Relaxed crystal structures

MgCoS2 (I-42d), relaxed in r2SCAN:
{"group": "I-42d", "cell": {"a": 5.49, "c": 10.86}, "sites": [["Mg", "4a", 0, 0, 0], ["Co", "4b", 0, 0, 0.5], ["S", "8d", 0.2744, 0.25, 0.125]]}

BaCoS2 (P21/m), relaxed in r2SCAN:
{"group": "P2_1/m", "cell": {"a": 4.764, "b": 4.343, "c": 8.953, "beta": 90.95}, "sites": [["Ba", "2e", 0.2345, 0.25, 0.3038], ["Co", "2e", 0.2758, 0.25, 0.91], ["S", "2e", 0.2524, 0.25, 0.6548], ["S", "2e", 0.7546, 0.25, 0.9821]]}

Co4Mn3CrS8 (P-4), relaxed in r2SCAN:
{"group": "P-4", "cell": {"a": 5.427, "c": 10.449}, "sites": [["Cr", "1a", 0, 0, 0], ["Mn", "1d", 0.5, 0.5, 0.5], ["Mn", "2g", 0, 0.5, 0.2475], ["Co", "1b", 0, 0, 0.5], ["Co", "1c", 0.5, 0.5, 0], ["Co", "2g", 0, 0.5, 0.756], ["S", "4h", 0.2636, 0.251, 0.1201], ["S", "4h", 0.7666, 0.7488, 0.6273]]}

Co4Mn3CrS8 (P-4), relaxed in r2SCANh:
{"group": "P-4", "cell": {"a": 5.528, "c": 10.488}, "sites": [["Cr", "1a", 0, 0, 0], ["Mn", "1d", 0.5, 0.5, 0.5], ["Mn", "2g", 0, 0.5, 0.2463], ["Co", "1b", 0, 0, 0.5], ["Co", "1c", 0.5, 0.5, 0], ["Co", "2g", 0, 0.5, 0.7547], ["S", "4h", 0.2649, 0.2507, 0.1199], ["S", "4h", 0.7655, 0.7495, 0.6271]]}

Co2MnFeS4 (I-4), relaxed in r2SCAN:
{"group": "I-4", "cell": {"a": 5.302, "c": 10.757}, "sites": [["Fe", "2a", 0, 0, 0], ["Mn", "2c", 0, 0.5, 0.25], ["Co", "2b", 0, 0, 0.5], ["Co", "2d", 0, 0.5, 0.75], ["S", "8g", 0.2618, 0.2435, 0.1226]]}

Co8Mn7CrS16 (P-4), relaxed in r2SCAN:
{"group": "P-4", "cell": {"a": 7.64, "c": 10.604}, "sites": [["Cr", "1a", 0, 0, 0], ["Mn", "1c", 0.5, 0.5, 0], ["Mn", "2g", 0, 0.5, 0.4984], ["Mn", "4h", 0.2507, 0.2447, 0.2485], ["Co", "1b", 0, 0, 0.5], ["Co", "1d", 0.5, 0.5, 0.5], ["Co", "2g", 0, 0.5, 0.0041], ["Co", "4h", 0.2485, 0.2491, 0.753], ["S", "4h", 0.2593, 0.9913, 0.1182], ["S", "4h", 0.7562, 0.4941, 0.1268], ["S", "4h", 0.7592, 0.992, 0.6265], ["S", "4h", 0.2565, 0.4913, 0.6258]]}

Zn15Co16TiS32 (P-4), relaxed in r2SCAN:
{"group": "P-4", "cell": {"a": 10.673, "c": 10.622}, "sites": [["Ti", "1a", 0, 0, 0], ["Zn", "1c", 0.5, 0.5, 0], ["Zn", "2g", 0, 0.5, -0.0008], ["Zn", "4h", 0.2501, 0.2497, 0.5003], ["Zn", "4h", -0.0016, 0.2524, 0.2526], ["Zn", "4h", 0.5002, 0.2493, 0.2506], ["Co", "1b", 0, 0, 0.5], ["Co", "1d", 0.5, 0.5, 0.5], ["Co", "2g", 0, 0.5, 0.5003], ["Co", "4h", 0.252, 0.2526, -0.0014], ["Co", "4h", -0.0014, 0.2495, 0.7496], ["Co", "4h", 0.5003, 0.2505, 0.7498], ["S", "4h", 0.1326, 0.1293, 0.1271], ["S", "4h", 0.6296, 0.1247, 0.1256], ["S", "4h", 0.1299, 0.6243, 0.1252], ["S", "4h", 0.6287, 0.6247, 0.1254], ["S", "4h", 0.3796, 0.3751, 0.625], ["S", "4h", 0.8798, 0.375, 0.6246], ["S", "4h", 0.3802, 0.8744, 0.6244], ["S", "4h", 0.8795, 0.875, 0.625]]}

CuCo2InS4 (I-42m), relaxed in r2SCAN:
{"group": "I-42m", "cell": {"a": 5.383, "c": 10.762}, "sites": [["Cu", "2a", 0, 0, 0], ["In", "2b", 0, 0, 0.5], ["Co", "4d", 0, 0.5, 0.25], ["S", "8i", 0.2345, 0.2345, 0.1331]]}

Co8Mn7CrS16 (P-4), relaxed in r2SCAN:
{"group": "P-4", "cell": {"a": 7.593, "c": 10.786}, "sites": [["Co", "1a", 0, 0, 0], ["Mn", "1c", 0.5, 0.5, 0], ["Mn", "2g", 0, 0.5, 0.5007], ["Mn", "4h", 0.2556, 0.2489, 0.2442], ["Cr", "1b", 0, 0, 0.5], ["Co", "1d", 0.5, 0.5, 0.5], ["Co", "2g", 0, 0.5, -0.0012], ["Co", "4h", 0.2496, 0.2486, 0.753], ["S", "4h", 0.2505, 0.9907, 0.1194], ["S", "4h", 0.7574, 0.49, 0.1231], ["S", "4h", 0.7527, 0.9928, 0.6317], ["S", "4h", 0.2574, 0.4904, 0.626]]}

Co8Mn7CrS16 (P2), relaxed in r2SCAN:
{"group": "P2", "cell": {"a": 7.613, "b": 10.638, "c": 7.654, "beta": 90.13}, "sites": [["Co", "1a", 0, 0.0031, 0], ["Mn", "1d", 0.5, -0.0078, 0.5], ["Mn", "1c", 0.5, 0.5019, 0], ["Mn", "1b", 0, 0.5022, 0.5], ["Mn", "2e", 0.2393, 0.2506, 0.2524], ["Mn", "2e", 0.7533, 0.7537, 0.2431], ["Co", "1a", 0, 0.4984, 0], ["Co", "1d", 0.5, 0.504, 0.5], ["Cr", "1c", 0.5, 0.0061, 0], ["Co", "1b", 0, 0, 0.5], ["Co", "2e", 0.2465, 0.7529, 0.2482], ["Co", "2e", 0.7482, 0.2502, 0.2493], ["S", "2e", 0.9897, 0.1221, 0.2532], ["S", "2e", 0.7546, 0.8825, 0.9889], ["S", "2e", 0.4941, 0.1288, 0.7455], ["S", "2e", 0.2394, 0.8727, 0.4938], ["S", "2e", 0.9915, 0.6247, 0.7597], ["S", "2e", 0.2433, 0.3744, 0.9931], ["S", "2e", 0.4934, 0.6295, 0.256], ["S", "2e", 0.7422, 0.3767, 0.491]]}
